Relaxed surfaces of AlZn (R-3m)

Miller indices refer to the conventional cell with roughly a = 2.8 Å, c = 53.7 Å. A slab's termination, or an adsorbate's site, needn't be the most stable one. Unless it was free, the lattice is the bulk crystal's, which may come from another functional.

A (0001) slab (4 Al and 4 Zn atoms), relaxed in r2SCAN:
8
Lattice="2.8139 0 0 -1.4069 2.4369 0 0 0 29.5719" pbc="T T F"
Zn 0 0 6.901
Al 1.407 0.812 9.159
Zn 0 1.625 11.403
Al 0 0 13.635
Al 1.407 0.812 15.937
Zn 0 1.625 18.169
Al 0 0 20.413
Zn 1.407 0.812 22.67

A (0001) slab with Cl added as an adsorbate (28 Al, 1 Cl and 28 Zn atoms), relaxed in r2SCAN with the first 28 atoms held:
57
Lattice="-1.4069 7.3107 0 -7.0347 2.4369 0 0 0 29.5719" pbc="T T F"
Zn 0 0 5.651
Zn -4.221 2.437 5.651
Zn -1.407 2.437 5.651
Zn -5.628 4.874 5.651
Zn -2.814 4.874 5.651
Zn -7.035 7.311 5.651
Zn -4.221 7.311 5.651
Al -1.407 0.812 7.909
Al -5.628 3.249 7.909
Al -2.814 3.249 7.909
Al -7.035 5.686 7.909
Al -4.221 5.686 7.909
Al -1.407 5.686 7.909
Al -5.628 8.123 7.909
Zn -2.814 1.625 10.153
Zn -7.035 4.062 10.153
Zn -4.221 4.062 10.153
Zn -1.407 4.062 10.153
Zn -5.628 6.498 10.153
Zn -2.814 6.498 10.153
Zn -7.035 8.935 10.153
Al 0 0 12.385
Al -4.221 2.437 12.385
Al -1.407 2.437 12.385
Al -5.628 4.874 12.385
Al -2.814 4.874 12.385
Al -7.035 7.311 12.385
Al -4.221 7.311 12.385
Al -1.411 0.812 14.684
Al -2.812 3.246 14.684
Al -5.632 3.252 14.679
Al -7.03 5.689 14.679
Al -4.221 5.681 14.679
Al -1.407 5.686 14.681
Al -5.626 8.127 14.684
Zn -4.224 4.039 16.911
Zn -1.421 4.05 16.907
Zn -7.053 4.075 16.911
Zn -5.607 6.507 16.911
Zn -2.817 6.516 16.907
Zn -7.017 8.929 16.907
Zn -2.814 1.625 16.964
Al -7.013 2.432 19.118
Al -5.628 4.874 19.127
Al -2.82 4.895 19.118
Al -7.05 7.295 19.118
Al -4.212 2.422 19.295
Al -1.424 2.437 19.295
Al -4.213 7.326 19.295
Zn -5.654 3.29 21.422
Zn -4.243 5.643 21.422
Zn -6.986 5.689 21.422
Zn -1.221 0.717 21.524
Zn -2.824 3.458 21.524
Zn -1.407 5.686 21.467
Zn -5.803 8.01 21.524
Cl -2.814 1.625 23.246

A (0001) slab with Cl added as an adsorbate (28 Al, 1 Cl and 28 Zn atoms), relaxed in r2SCAN with the first 28 atoms held:
57
Lattice="-1.4069 7.3107 0 -7.0347 2.4369 0 0 0 29.5719" pbc="T T F"
Zn 0 0 5.651
Zn -4.221 2.437 5.651
Zn -1.407 2.437 5.651
Zn -5.628 4.874 5.651
Zn -2.814 4.874 5.651
Zn -7.035 7.311 5.651
Zn -4.221 7.311 5.651
Al -1.407 0.812 7.909
Al -5.628 3.249 7.909
Al -2.814 3.249 7.909
Al -7.035 5.686 7.909
Al -4.221 5.686 7.909
Al -1.407 5.686 7.909
Al -5.628 8.123 7.909
Zn -2.814 1.625 10.153
Zn -7.035 4.062 10.153
Zn -4.221 4.062 10.153
Zn -1.407 4.062 10.153
Zn -5.628 6.498 10.153
Zn -2.814 6.498 10.153
Zn -7.035 8.935 10.153
Al 0 0 12.385
Al -4.221 2.437 12.385
Al -1.407 2.437 12.385
Al -5.628 4.874 12.385
Al -2.814 4.874 12.385
Al -7.035 7.311 12.385
Al -4.221 7.311 12.385
Al -1.405 0.81 14.687
Al -5.63 3.249 14.687
Al -2.814 3.249 14.679
Al -7.033 5.683 14.68
Al -4.219 5.689 14.68
Al -1.406 5.689 14.687
Al -5.631 8.123 14.68
Zn -2.81 1.623 16.904
Zn -7.047 4.05 16.937
Zn -4.225 4.059 16.904
Zn -1.407 4.066 16.904
Zn -5.628 6.498 16.902
Zn -2.798 6.494 16.937
Zn -7.039 8.952 16.937
Al -4.21 2.429 19.183
Al -1.406 2.45 19.183
Al -5.65 4.872 19.152
Al -2.826 4.868 19.183
Al -7.025 7.331 19.152
Al -4.208 7.292 19.152
Al 0 0 19.332
Zn -7.025 5.737 21.41
Zn -4.27 5.669 21.41
Zn -5.588 8.089 21.41
Zn -1.566 0.895 21.51
Zn -2.814 3.249 21.491
Zn -5.477 3.346 21.51
Zn -1.399 5.507 21.51
Cl 0 0 23.293

A (0001) slab with Cl added as an adsorbate (28 Al, 1 Cl and 28 Zn atoms), relaxed in r2SCAN with the first 28 atoms held:
57
Lattice="-1.4069 7.3107 0 -7.0347 2.4369 0 0 0 29.5719" pbc="T T F"
Zn 0 0 5.651
Zn -4.221 2.437 5.651
Zn -1.407 2.437 5.651
Zn -5.628 4.874 5.651
Zn -2.814 4.874 5.651
Zn -7.035 7.311 5.651
Zn -4.221 7.311 5.651
Al -1.407 0.812 7.909
Al -5.628 3.249 7.909
Al -2.814 3.249 7.909
Al -7.035 5.686 7.909
Al -4.221 5.686 7.909
Al -1.407 5.686 7.909
Al -5.628 8.123 7.909
Zn -2.814 1.625 10.153
Zn -7.035 4.062 10.153
Zn -4.221 4.062 10.153
Zn -1.407 4.062 10.153
Zn -5.628 6.498 10.153
Zn -2.814 6.498 10.153
Zn -7.035 8.935 10.153
Al 0 0 12.385
Al -4.221 2.437 12.385
Al -1.407 2.437 12.385
Al -5.628 4.874 12.385
Al -2.814 4.874 12.385
Al -7.035 7.311 12.385
Al -4.221 7.311 12.385
Al -1.407 0.815 14.684
Al -5.628 3.249 14.681
Al -2.815 3.25 14.682
Al -7.035 5.685 14.682
Al -4.219 5.685 14.684
Al -1.406 5.686 14.682
Al -5.63 8.121 14.684
Zn -2.82 1.636 16.906
Zn -7.021 4.044 16.938
Zn -4.243 4.058 16.938
Zn -1.407 4.062 16.91
Zn -5.635 6.487 16.906
Zn -2.801 6.498 16.906
Zn -7.027 8.956 16.938
Al -4.221 7.311 19.12
Al -1.389 2.436 19.154
Al -2.824 4.859 19.154
Al -7.043 7.327 19.154
Al -4.21 2.44 19.286
Al -5.636 4.882 19.286
Al -1.41 7.3 19.286
Zn -1.487 0.834 21.457
Zn -2.736 3.233 21.462
Zn -1.459 5.627 21.462
Zn -4.162 5.744 21.457
Zn -7.06 5.761 21.462
Zn -5.607 8.043 21.457
Zn -5.628 3.249 21.605
Cl -5.628 3.249 23.817
